Relaxed point defects in Te2Al3Sb (P3m1)

Each is one defect in a periodic cell, named by the atoms that it adds and removes. Nearby atoms may have rearranged, and its site needn't be the most stable one. Unless it was free, the lattice is the bulk crystal's, which may come from another functional.

One interstitial H atom (Al27HSb9Te18, charge +1), relaxed in r2SCAN+rVV10:
55
Lattice="-12.5667 0 0 -6.2834 -10.8831 0 -6.2834 3.6277 12.1264" pbc="T T T"
Te -16.744 -7.263 1.293
Te -12.544 -7.254 1.268
Te -8.375 -7.253 1.273
Te -14.645 -3.634 1.282
Te -10.457 -3.645 1.273
Te -6.263 -3.635 1.277
Te -12.548 -0.001 1.292
Te -8.359 -0.009 1.283
Te -4.175 -0.005 1.281
Al -18.854 -8.459 2.447
Al -14.627 -8.464 2.435
Al -10.451 -1.235 2.442
Al -10.46 -8.472 2.465
Al -16.737 -4.839 2.459
Al -12.552 -4.845 2.467
Al -8.356 -4.839 2.458
Al -14.646 -1.216 2.456
Al -6.26 -1.221 2.456
Sb -14.581 -8.45 5.035
Sb -16.727 -4.839 5.048
Sb -10.433 -1.304 5.045
Sb -14.627 -1.223 5.046
Sb -6.234 -1.234 5.045
Sb -10.46 -8.478 5.06
Sb -18.895 -8.431 5.051
Sb -12.543 -4.862 5.061
Sb -8.36 -4.852 5.051
Al -10.457 1.192 5.704
Al -10.446 -6.062 6.095
Al -18.817 -6.015 6.094
Al -14.647 -6.04 6.093
Al -16.709 -2.428 6.095
Al -12.559 -2.445 6.091
Al -8.304 -2.442 6.094
Al -14.664 1.178 6.092
Al -6.247 1.167 6.095
H -10.418 1.198 7.395
Al -12.574 -2.45 8.65
Al -14.668 1.168 8.65
Al -10.452 -6.063 8.654
Al -18.815 -6.013 8.653
Al -14.646 -6.032 8.652
Al -8.306 -2.451 8.654
Al -16.719 -2.433 8.659
Al -6.238 1.166 8.655
Al -10.446 1.189 9.049
Te -20.923 -4.856 9.893
Te -12.548 -4.855 9.888
Te -16.725 -4.844 9.9
Te -10.44 -1.289 9.9
Te -18.81 -1.232 9.899
Te -14.632 -1.227 9.899
Te -16.734 2.399 9.886
Te -12.59 2.438 9.891
Te -8.309 2.43 9.916

One interstitial H atom (Al27HSb9Te18, charge -1), relaxed in r2SCAN+rVV10:
55
Lattice="-12.5667 0 0 -6.2834 -10.8831 0 -6.2834 3.6277 12.1264" pbc="T T T"
Te -12.586 0.199 1.092
Te -10.503 -3.686 1.242
Te -12.598 -7.326 1.331
Te -16.766 -7.205 1.328
Te -8.427 -7.22 1.321
Te -14.68 -3.686 1.252
Te -6.31 -3.601 1.328
Te -8.511 -0.069 1.434
Te -4.103 -0.079 1.441
Al -12.591 -4.87 2.443
Al -14.702 -8.532 2.485
Al -10.491 -8.546 2.479
Al -18.875 -8.407 2.453
Al -16.775 -4.795 2.495
Al -8.41 -4.804 2.484
Al -10.975 -1.382 2.537
Al -6.303 -1.135 2.464
Al -14.118 -1.427 2.575
H -12.555 -2.144 2.927
Sb -12.583 -4.78 5.05
Sb -18.865 -8.45 5.05
Sb -14.674 -8.442 5.083
Sb -10.49 -8.442 5.077
Sb -16.764 -4.816 5.089
Sb -8.406 -4.818 5.078
Sb -14.653 -1.187 5.109
Sb -10.515 -1.188 5.094
Sb -6.303 -1.204 5.065
Al -18.868 -6.032 6.088
Al -14.648 -6.017 6.093
Al -10.514 -6.02 6.092
Al -16.765 -2.384 6.089
Al -8.404 -2.388 6.087
Al -14.674 1.237 6.101
Al -10.488 1.233 6.1
Al -6.294 1.213 6.095
Al -12.579 -2.387 6.185
Al -18.864 -6.039 8.653
Al -14.666 -6.026 8.656
Al -10.496 -6.03 8.655
Al -16.756 -2.405 8.651
Al -12.575 -2.416 8.717
Al -8.41 -2.404 8.651
Al -14.658 1.224 8.662
Al -10.501 1.221 8.664
Al -6.299 1.217 8.651
Te -20.961 -4.827 9.878
Te -16.768 -4.826 9.883
Te -12.579 -4.833 9.919
Te -18.866 -1.21 9.87
Te -14.681 -1.188 9.908
Te -10.479 -1.188 9.918
Te -16.767 2.427 9.876
Te -12.58 2.44 9.911
Te -8.395 2.432 9.877
